Relaxed structures from a DFT study of Cu on Al's site in Al2O3 (R-3c)

They can include metastable forms and reference structures, such as a clean host or a free molecule. Learned potentials proposed many of the starting structures, and made any amorphous part.

A periodic cell (Al75CuO114, charge -2), relaxed in r2SCAN:
190
Lattice="4.7594 10.9914 -4.332 7.1392 -9.6175 -4.332 -11.8986 -1.3739 -4.332" pbc="T T T"
O 1.596 0.037 -12.033
O -0.726 -1.487 -11.911
O -0.944 1.373 -11.926
Al 0.082 0.041 -11.086
Al -0.004 -2.734 -10.594
Al -2.366 1.353 -10.583
Cu 2.379 1.374 -10.034
O 0.917 -4.123 -9.751
O -1.65 5.388 -9.751
O -1.654 -5.39 -9.75
O -3.839 -4.122 -9.744
O -1.656 -2.872 -9.745
O 3.112 -2.891 -9.743
O -4.049 -1.273 -9.742
O 0.725 -1.272 -9.747
O 5.566 -1.304 -9.742
O 3.44 -0.199 -9.715
O -1.533 -0.047 -9.742
O 0.486 1.241 -9.715
O -4.035 1.259 -9.748
O 5.497 1.264 -9.747
O -1.681 2.872 -9.743
O 3.211 3.079 -9.715
O -3.848 4.126 -9.746
O 0.915 4.129 -9.747
Al -4.757 -5.502 -8.905
Al -0.002 -5.496 -8.902
Al -2.401 -1.394 -8.906
Al 2.377 -1.386 -8.917
Al 7.166 -1.382 -8.906
Al -4.759 2.745 -8.907
Al -0.01 2.756 -8.917
Al 4.771 2.752 -8.917
Al -2.38 6.871 -8.902
Al -4.762 -8.245 -8.441
Al -2.383 -4.136 -8.413
Al 2.379 -4.126 -8.426
Al -4.767 0 -8.422
Al -0.045 0.01 -8.439
Al 4.772 -0.044 -8.439
Al 9.532 0.004 -8.413
Al -2.384 4.123 -8.426
Al 2.41 4.155 -8.439
Al -4.758 8.242 -8.441
O -0.831 -9.628 -7.701
O -3.146 -8.271 -7.701
O -5.503 -6.754 -7.593
O -0.719 -6.74 -7.594
O -3.305 -5.498 -7.579
O 1.462 -5.489 -7.581
O -5.491 -4.231 -7.581
O -0.727 -4.221 -7.588
O 4.032 -4.239 -7.58
O 6.422 -2.651 -7.565
O -3.116 -2.642 -7.579
O 1.65 -2.643 -7.582
O -5.685 -1.379 -7.588
O -0.934 -1.376 -7.576
O 8.604 -1.378 -7.579
O -3.128 -0.115 -7.565
O 1.641 -0.119 -7.589
O 6.417 -0.12 -7.576
O -5.492 1.491 -7.59
O 4.041 1.481 -7.589
O 8.777 1.481 -7.588
O -3.308 2.748 -7.58
O 1.455 2.759 -7.589
O 6.222 2.751 -7.582
O -5.487 4.013 -7.58
O -0.735 4.013 -7.582
O 8.781 4.011 -7.581
O -7.869 5.604 -7.581
O -3.106 5.599 -7.581
O 1.654 5.617 -7.576
O -5.679 6.854 -7.593
O -0.913 6.861 -7.588
O -3.098 8.114 -7.594
O 3.849 -1.399 -7.539
O -0.757 1.488 -7.539
O 4.046 4.033 -7.539
Al -2.385 -6.962 -6.754
Al 2.379 1.374 -6.774
Al -2.458 9.668 -6.754
Al -7.14 -6.875 -6.739
Al 2.375 -6.867 -6.739
Al 4.765 -2.759 -6.729
Al 9.522 -2.757 -6.734
Al -4.769 -2.747 -6.734
Al 0 -2.744 -6.741
Al -7.149 1.369 -6.74
Al -2.393 1.374 -6.729
Al 7.135 1.372 -6.741
Al -4.756 5.498 -6.739
Al 0.003 5.493 -6.741
Al 4.765 5.506 -6.73
Al 2.369 -9.628 -6.262
Al -4.746 -5.5 -6.262
Al -0.026 -5.498 -6.251
Al 4.761 -5.5 -6.26
Al -2.384 -1.368 -6.257
Al 2.388 -1.375 -6.265
Al 7.135 -1.381 -6.257
Al -4.764 2.748 -6.26
Al -0.006 2.741 -6.265
Al 4.755 2.756 -6.265
Al -2.369 6.892 -6.251
Al 2.386 6.87 -6.257
Al 7.141 6.873 -6.26
Al -7.155 -1.364 -6.247
Al -9.521 2.729 -6.247
O 7.84 -5.58 -5.467
O -6.374 0.121 -5.467
O 3.111 -8.136 -5.419
O 0.947 -6.851 -5.411
O 5.668 -6.869 -5.422
O 3.117 -5.601 -5.414
O -1.655 -5.519 -5.41
O -8.785 -4.022 -5.422
O -4.04 -4 -5.413
O 0.727 -4.006 -5.416
O 5.485 -4.012 -5.414
O 3.299 -2.755 -5.408
O -6.221 -2.743 -5.418
O -1.458 -2.727 -5.41
O -8.796 -1.497 -5.437
O -4.031 -1.484 -5.412
O 0.732 -1.483 -5.419
O 5.491 -1.491 -5.408
O -1.658 0.111 -5.408
O 3.109 0.112 -5.423
O -8.585 1.375 -5.437
O -3.838 1.377 -5.414
O 0.921 1.373 -5.423
O 5.676 1.376 -5.419
O -6.404 2.647 -5.422
O -1.656 2.642 -5.408
O 3.107 2.637 -5.423
O -4.03 4.222 -5.414
O 0.729 4.228 -5.419
O 5.495 4.234 -5.408
O -1.454 5.494 -5.416
O 3.304 5.501 -5.408
O 0.746 6.747 -5.41
O 5.49 6.756 -5.414
O 3.109 8.354 -5.412
O 0.935 9.619 -5.413
Al 4.76 -8.245 -4.57
Al -2.387 -4.094 -4.574
Al 2.376 -4.122 -4.575
Al -4.767 0 -4.573
Al -0.001 0.002 -4.574
Al 4.757 -0.002 -4.574
Al -2.379 4.124 -4.575
Al 2.382 4.121 -4.574
Al 4.763 8.249 -4.573
Al -9.519 0 -4.403
Al 2.382 -6.868 -4.094
Al 4.758 -2.751 -4.087
Al -4.771 -2.739 -4.081
Al 0.003 -2.742 -4.09
Al -7.14 1.376 -4.109
Al -2.382 1.376 -4.087
Al 2.379 1.374 -4.105
Al 0.003 5.489 -4.09
Al 4.762 5.496 -4.087
O 1.656 -2.86 -3.258
O -0.732 -1.258 -3.256
O 4.029 -1.266 -3.258
O 1.456 0 -3.267
O -5.477 1.272 -3.261
O -0.732 1.265 -3.258
O 4.03 1.261 -3.267
O 1.652 2.86 -3.267
O -0.926 4.116 -3.258
O 3.841 4.123 -3.258
O 1.656 5.384 -3.256
O 1.653 -5.38 -3.248
O -0.916 -4.104 -3.233
O 3.838 -4.125 -3.248
O -3.11 -2.851 -3.247
O -5.49 -1.26 -3.247
O -3.299 0.001 -3.249
O -3.112 2.859 -3.248
Al -2.374 -1.367 -2.402
Al 2.38 -1.364 -2.408
Al 0.008 2.742 -2.408
Al 0.016 0.008 -1.915
O 0.911 -1.411 -1.135
O -1.646 -0.112 -1.086
O 0.721 1.495 -1.105
